Relaxed structures: P6/mmm CoSn(0001) on Fm-3m Pt(111)

4 cells of CoSn(0001) on 13 of Pt(111), with [2-1-10] along [3-41]; the film is strained by −4.1% and −4.1% in the plane and +2.4% along its normal. The learned potential PET-MAD placed the film on the substrate, for up to three pairs of terminations. DFT then relaxed up to 6 Å on each side of the interface, with the rest of the substrate held and the rest of the film rigid, and the same atoms of each slab alone.

The interface (36 Co, 78 Pt and 36 Sn atoms), relaxed in r2SCAN+rVV10:
150
Lattice="-2.7828 9.6397 0 -6.9569 -7.2298 0 0 0 38.4" pbc="T T F"
Pt -6.955 -4.012 7.028
Pt -4.172 -4.012 7.028
Pt -8.346 -1.602 7.028
Pt -5.564 -1.602 7.028
Pt -2.781 -1.602 7.028
Pt -6.955 0.808 7.028
Pt -4.172 0.808 7.028
Pt -1.389 0.808 7.028
Pt -8.346 3.218 7.028
Pt -5.564 3.218 7.028
Pt -2.781 3.218 7.028
Pt -4.172 5.628 7.028
Pt -2.781 8.038 7.028
Pt -6.956 -5.623 9.319
Pt -5.565 -3.213 9.319
Pt -6.956 -0.803 9.319
Pt -4.173 -0.803 9.319
Pt -1.391 -0.803 9.319
Pt -8.347 1.607 9.319
Pt -5.565 1.607 9.319
Pt -2.782 1.607 9.319
Pt -6.956 4.017 9.319
Pt -4.173 4.017 9.319
Pt -1.39 4.017 9.319
Pt -5.565 6.427 9.319
Pt -2.782 6.427 9.319
Pt -5.566 -4.82 11.571
Pt -6.957 -2.41 11.571
Pt -4.174 -2.41 11.571
Pt -8.348 0 11.571
Pt -5.566 0 11.571
Pt -2.783 0 11.571
Pt 0 0 11.571
Pt -6.957 2.41 11.571
Pt -4.174 2.41 11.571
Pt -1.391 2.41 11.571
Pt -5.566 4.82 11.571
Pt -2.783 4.82 11.571
Pt -4.174 7.23 11.571
Pt -6.965 -3.994 13.812
Pt -4.171 -3.997 13.818
Pt -8.35 -1.594 13.821
Pt -5.568 -1.587 13.795
Pt -2.785 -1.599 13.818
Pt -6.948 0.828 13.814
Pt -4.179 0.825 13.819
Pt -1.401 0.809 13.826
Pt -8.351 3.244 13.829
Pt -5.576 3.231 13.823
Pt -2.776 3.216 13.817
Pt -4.168 5.648 13.817
Pt -2.77 8.047 13.827
Pt -4.171 4.044 16.037
Pt -6.994 -5.549 16.058
Pt -5.582 -3.178 16.055
Pt -6.95 -0.764 16.058
Pt -4.17 -0.787 16.056
Pt -1.407 -0.826 16.063
Pt -8.293 1.645 16.066
Pt -2.814 1.585 16.119
Pt -5.579 1.653 16.106
Pt -1.402 4.023 16.1
Pt -6.977 4.098 16.116
Pt -5.541 6.46 16.103
Pt -2.736 6.45 16.113
Pt -6.954 -7.191 18.15
Pt -2.735 4.744 18.345
Pt -5.493 4.94 18.343
Pt -4.25 -2.471 18.352
Pt -6.987 -2.261 18.352
Pt -5.428 -0.004 18.358
Pt -4.29 2.462 18.354
Pt -5.845 -4.676 18.482
Pt -2.727 -0.271 18.486
Pt -8.09 0.226 18.484
Pt -1.609 2.246 18.474
Pt -7.016 2.721 18.472
Pt -3.88 7.169 18.482
Co -5.865 -3.029 20.538
Co -4.146 -1.123 20.53
Co -6.667 -0.589 20.527
Co -3.05 3.047 20.492
Co -5.581 3.567 20.491
Co -3.872 5.488 20.502
Sn -6.951 -7.211 20.727
Co -7.553 -4.782 20.742
Sn -3.477 -3.594 20.679
Sn -8.339 -2.387 20.679
Sn -4.861 1.224 20.689
Co -2.17 7.234 20.742
Co -1.794 -1.723 20.754
Co -2.398 0.703 20.756
Co -7.328 1.747 20.75
Co -7.939 4.175 20.751
Sn -5.558 -1.585 22.693
Sn -4.167 4.032 22.674
Sn -6.183 -4.396 22.799
Sn -2.811 -0.723 22.802
Sn -7.683 0.359 22.797
Sn -2.043 2.09 22.793
Sn -6.913 3.171 22.793
Sn -3.543 6.84 22.793
Sn -6.949 -7.214 24.885
Co -7.628 -4.797 24.921
Sn -3.47 -3.598 24.894
Co -5.891 -2.988 24.885
Sn -8.34 -2.394 24.895
Co -1.744 -1.781 24.921
Co -4.18 -1.18 24.885
Co -6.602 -0.601 24.883
Co -2.425 0.638 24.924
Sn -4.862 1.221 24.894
Co -7.3 1.807 24.92
Co -3.124 3.044 24.877
Co -5.544 3.624 24.878
Co -7.977 4.224 24.921
Co -3.832 5.429 24.879
Co -2.096 7.238 24.921
Sn -6.253 -4.402 27.033
Sn -5.559 -1.59 27.033
Sn -2.774 -0.787 27.033
Sn -7.644 0.418 27.033
Sn -2.08 2.025 27.033
Sn -6.95 3.23 27.033
Sn -4.166 4.033 27.033
Sn -3.471 6.845 27.033
Sn -6.952 -7.212 29.222
Co -5.212 -5.406 29.156
Co -7.647 -4.801 29.154
Sn -3.474 -3.597 29.222
Co -5.909 -2.995 29.156
Sn -8.344 -2.392 29.222
Co -1.733 -1.791 29.156
Co -4.168 -1.186 29.154
Co -6.603 -0.586 29.156
Co -9.038 0.019 29.154
Co -2.43 0.62 29.156
Sn -4.865 1.223 29.222
Co -7.3 1.825 29.156
Co -3.125 3.028 29.156
Co -5.56 3.633 29.154
Co -3.822 5.44 29.156
Sn -6.255 -4.401 31.366
Sn -5.558 -1.589 31.363
Sn -2.776 -0.786 31.366
Sn -7.646 0.419 31.366
Sn -2.08 2.026 31.363
Sn -6.949 3.231 31.363
Sn -4.168 4.034 31.366
Sn -3.471 6.846 31.363

The strained slab of P6/mmm CoSn(0001) alone (36 Co and 36 Sn atoms), relaxed in r2SCAN+rVV10:
72
Lattice="-2.7828 9.6397 0 -6.9569 -7.2298 0 0 0 25.6" pbc="T T F"
Sn -6.953 -7.215 7.258
Sn -3.475 -3.6 7.258
Sn -8.345 -2.395 7.258
Sn -4.866 1.22 7.258
Co -7.645 -4.806 7.732
Co -5.911 -3.008 7.727
Co -4.167 -1.191 7.732
Co -6.596 -0.598 7.732
Co -9.036 0.014 7.732
Co -2.432 0.607 7.727
Co -7.302 1.812 7.727
Co -3.118 3.017 7.732
Co -5.558 3.629 7.732
Co -7.987 4.222 7.732
Co -3.824 5.427 7.727
Co -4.509 7.837 7.732
Sn -6.251 -4.414 9.796
Sn -5.556 -1.603 9.796
Sn -2.772 -0.799 9.796
Sn -7.642 0.406 9.796
Sn -2.077 2.012 9.796
Sn -6.947 3.217 9.796
Sn -4.164 4.021 9.796
Sn -3.469 6.832 9.796
Co -7.643 -4.816 11.923
Co -5.903 -3.008 11.922
Sn -8.339 -2.406 11.902
Co -4.164 -1.201 11.923
Co -6.599 -0.599 11.923
Co -9.034 0.004 11.923
Co -2.425 0.607 11.922
Sn -4.86 1.209 11.902
Co -7.295 1.811 11.922
Sn -9.73 2.414 11.902
Co -3.12 3.016 11.923
Co -5.556 3.619 11.923
Co -7.99 4.221 11.923
Co -3.816 5.426 11.922
Sn -6.252 6.029 11.902
Co -4.512 7.836 11.923
Sn -6.25 -4.414 14.059
Sn -5.556 -1.603 14.06
Sn -2.772 -0.799 14.059
Sn -7.641 0.405 14.059
Sn -2.077 2.012 14.06
Sn -6.947 3.217 14.06
Sn -4.163 4.02 14.059
Sn -3.469 6.832 14.06
Co -7.644 -4.814 16.181
Co -5.906 -3.008 16.182
Sn -8.341 -2.405 16.249
Co -4.165 -1.199 16.181
Co -6.6 -0.599 16.182
Co -9.035 0.006 16.181
Co -2.428 0.607 16.182
Sn -4.862 1.21 16.249
Co -7.298 1.812 16.182
Sn -9.732 2.415 16.249
Co -3.122 3.016 16.182
Co -5.557 3.621 16.181
Co -7.992 4.221 16.182
Co -3.819 5.427 16.182
Sn -6.254 6.03 16.249
Co -4.513 7.835 16.182
Sn -6.252 -4.414 18.392
Sn -5.555 -1.602 18.39
Sn -2.774 -0.799 18.392
Sn -7.643 0.406 18.392
Sn -2.077 2.013 18.39
Sn -6.947 3.218 18.39
Sn -4.165 4.021 18.392
Sn -3.468 6.833 18.39

The interface (36 Co, 78 Pt and 36 Sn atoms), relaxed in r2SCAN+rVV10:
150
Lattice="-2.7828 9.6397 0 -6.9569 -7.2298 0 0 0 38.4" pbc="T T F"
Pt -6.955 -4.012 6.859
Pt -4.172 -4.012 6.859
Pt -8.346 -1.602 6.859
Pt -5.564 -1.602 6.859
Pt -2.781 -1.602 6.859
Pt -6.955 0.808 6.859
Pt -4.172 0.808 6.859
Pt -1.389 0.808 6.859
Pt -8.346 3.218 6.859
Pt -5.564 3.218 6.859
Pt -2.781 3.218 6.859
Pt -4.172 5.628 6.859
Pt -2.781 8.038 6.859
Pt -6.956 -5.623 9.15
Pt -5.565 -3.213 9.15
Pt -6.956 -0.803 9.15
Pt -4.173 -0.803 9.15
Pt -1.391 -0.803 9.15
Pt -8.347 1.607 9.15
Pt -5.565 1.607 9.15
Pt -2.782 1.607 9.15
Pt -6.956 4.017 9.15
Pt -4.173 4.017 9.15
Pt -1.39 4.017 9.15
Pt -5.565 6.427 9.15
Pt -2.782 6.427 9.15
Pt -5.566 -4.82 11.402
Pt -6.957 -2.41 11.402
Pt -4.174 -2.41 11.402
Pt -8.348 0 11.402
Pt -5.566 0 11.402
Pt -2.783 0 11.402
Pt 0 0 11.402
Pt -6.957 2.41 11.402
Pt -4.174 2.41 11.402
Pt -1.391 2.41 11.402
Pt -5.566 4.82 11.402
Pt -2.783 4.82 11.402
Pt -4.174 7.23 11.402
Pt -4.185 -3.991 13.649
Pt -8.352 -1.57 13.648
Pt -1.4 0.84 13.623
Pt -8.347 3.244 13.624
Pt -5.559 3.235 13.646
Pt -2.785 3.256 13.648
Pt -4.19 5.648 13.647
Pt -2.788 8.057 13.621
Pt -6.966 -3.97 13.651
Pt -5.568 -1.578 13.657
Pt -2.796 -1.589 13.651
Pt -6.945 0.829 13.65
Pt -4.17 0.826 13.652
Pt -6.952 -5.556 15.857
Pt -5.565 -3.154 15.933
Pt -6.957 -0.76 15.931
Pt -4.188 -0.753 15.933
Pt -1.413 -0.748 15.857
Pt -8.349 1.642 15.856
Pt -5.543 1.642 15.93
Pt -2.776 1.684 15.893
Pt -6.948 4.049 15.892
Pt -4.179 4.069 15.935
Pt -1.397 4.104 15.934
Pt -5.597 6.46 15.931
Pt -2.813 6.478 15.891
Pt -6.962 -7.172 18.111
Pt -5.513 -4.803 18.186
Pt -8.417 0.035 18.183
Pt -2.781 0.12 18.184
Pt -6.966 2.409 18.181
Pt -1.338 2.492 18.186
Pt -4.228 7.32 18.186
Pt -6.977 -2.354 18.31
Pt -4.17 -2.366 18.305
Pt -5.566 0.069 18.309
Pt -4.178 2.456 18.299
Pt -5.573 4.88 18.301
Pt -2.776 4.876 18.303
Sn -6.692 -4.229 20.421
Sn -2.691 -1.201 20.419
Sn -7.311 0.749 20.417
Sn -2.423 1.749 20.42
Sn -7.049 3.702 20.423
Sn -3.048 6.729 20.42
Sn -5.565 -1.562 20.476
Sn -4.172 4.06 20.475
Sn -6.954 -7.19 22.444
Co -5.288 -5.319 22.564
Sn -3.476 -3.575 22.606
Co -5.967 -2.965 22.565
Sn -8.346 -2.369 22.608
Co -4.151 -1.217 22.565
Co -6.574 -0.517 22.566
Co -8.951 0.072 22.562
Co -2.449 0.548 22.559
Sn -4.866 1.245 22.606
Co -7.284 1.942 22.559
Co -0.782 2.418 22.562
Co -3.161 3.008 22.567
Co -5.583 3.705 22.568
Co -3.768 5.456 22.567
Co -4.446 7.81 22.558
Sn -6.313 -4.37 24.704
Sn -5.562 -1.568 24.7
Sn -2.758 -0.817 24.702
Sn -7.614 0.485 24.703
Sn -2.118 1.999 24.703
Sn -6.976 3.302 24.703
Sn -4.17 4.055 24.701
Sn -3.419 6.86 24.703
Sn -6.953 -7.193 26.853
Co -5.213 -5.386 26.853
Co -7.648 -4.783 26.853
Sn -3.474 -3.579 26.853
Co -5.909 -2.976 26.853
Sn -8.344 -2.374 26.853
Co -1.735 -1.771 26.853
Co -4.17 -1.169 26.853
Co -6.605 -0.566 26.853
Co -9.04 0.036 26.853
Co -2.431 0.639 26.853
Sn -4.865 1.241 26.853
Co -7.3 1.844 26.853
Co -3.126 3.049 26.853
Co -5.561 3.651 26.853
Co -3.822 5.459 26.853
Sn -6.253 -4.381 28.979
Sn -5.561 -1.569 28.98
Sn -2.775 -0.766 28.979
Sn -7.645 0.439 28.979
Sn -2.083 2.046 28.98
Sn -6.953 3.251 28.98
Sn -4.166 4.054 28.979
Sn -3.474 6.866 28.98
Co -5.211 -5.384 31.046
Co -7.651 -4.775 31.047
Co -5.914 -2.975 31.047
Co -1.732 -1.769 31.046
Co -4.173 -1.16 31.047
Co -6.602 -0.564 31.046
Co -9.043 0.045 31.047
Co -2.435 0.639 31.047
Co -7.305 1.844 31.047
Co -3.124 3.051 31.046
Co -5.564 3.66 31.047
Co -3.827 5.459 31.047
Sn -6.955 -7.184 31.552
Sn -3.476 -3.569 31.552
Sn -8.346 -2.364 31.552
Sn -4.867 1.251 31.552

The strained slab of P6/mmm CoSn(0001) alone (36 Co and 36 Sn atoms), relaxed in r2SCAN+rVV10:
72
Lattice="-2.7828 9.6397 0 -6.9569 -7.2298 0 0 0 25.6" pbc="T T F"
Sn -6.247 -4.41 7.236
Sn -5.55 -1.597 7.236
Sn -2.768 -0.795 7.236
Sn -7.638 0.41 7.236
Sn -2.072 2.018 7.236
Sn -6.942 3.223 7.236
Sn -4.16 4.025 7.236
Sn -3.463 6.838 7.236
Co -7.638 -4.811 9.427
Co -5.899 -3.003 9.424
Sn -8.334 -2.401 9.352
Co -4.16 -1.196 9.427
Co -6.595 -0.593 9.427
Co -9.029 0.009 9.427
Co -2.42 0.612 9.424
Sn -4.855 1.214 9.352
Co -7.29 1.816 9.424
Sn -9.725 2.419 9.352
Co -3.116 3.021 9.427
Co -5.551 3.624 9.427
Co -7.986 4.226 9.427
Co -3.812 5.431 9.424
Sn -6.247 6.034 9.352
Co -4.507 7.841 9.427
Sn -6.246 -4.409 11.54
Sn -5.551 -1.598 11.54
Sn -2.768 -0.794 11.54
Sn -7.638 0.411 11.54
Sn -2.072 2.017 11.54
Sn -6.942 3.221 11.54
Sn -4.159 4.026 11.54
Sn -3.464 6.836 11.54
Co -7.638 -4.812 13.68
Co -5.899 -3.004 13.68
Sn -8.334 -2.402 13.68
Co -4.16 -1.197 13.68
Co -6.594 -0.595 13.68
Co -9.029 0.008 13.68
Co -2.42 0.61 13.68
Sn -4.855 1.213 13.68
Co -7.29 1.815 13.68
Sn -9.725 2.418 13.68
Co -3.116 3.02 13.68
Co -5.551 3.623 13.68
Co -7.986 4.225 13.68
Co -3.812 5.43 13.68
Sn -6.247 6.033 13.68
Co -4.507 7.84 13.68
Sn -6.243 -4.409 15.807
Sn -5.551 -1.597 15.807
Sn -2.765 -0.794 15.807
Sn -7.635 0.411 15.807
Sn -2.073 2.018 15.807
Sn -6.942 3.223 15.807
Sn -4.156 4.025 15.807
Sn -3.464 6.838 15.807
Co -7.641 -4.804 17.874
Co -5.904 -3.004 17.874
Co -4.162 -1.189 17.874
Co -6.592 -0.592 17.873
Co -9.032 0.016 17.874
Co -2.425 0.611 17.874
Co -7.295 1.816 17.874
Co -3.113 3.023 17.873
Co -5.554 3.631 17.874
Co -7.983 4.228 17.873
Co -3.816 5.431 17.874
Co -4.505 7.843 17.873
Sn -6.944 -7.213 18.379
Sn -3.466 -3.598 18.379
Sn -8.336 -2.393 18.379
Sn -4.857 1.222 18.379
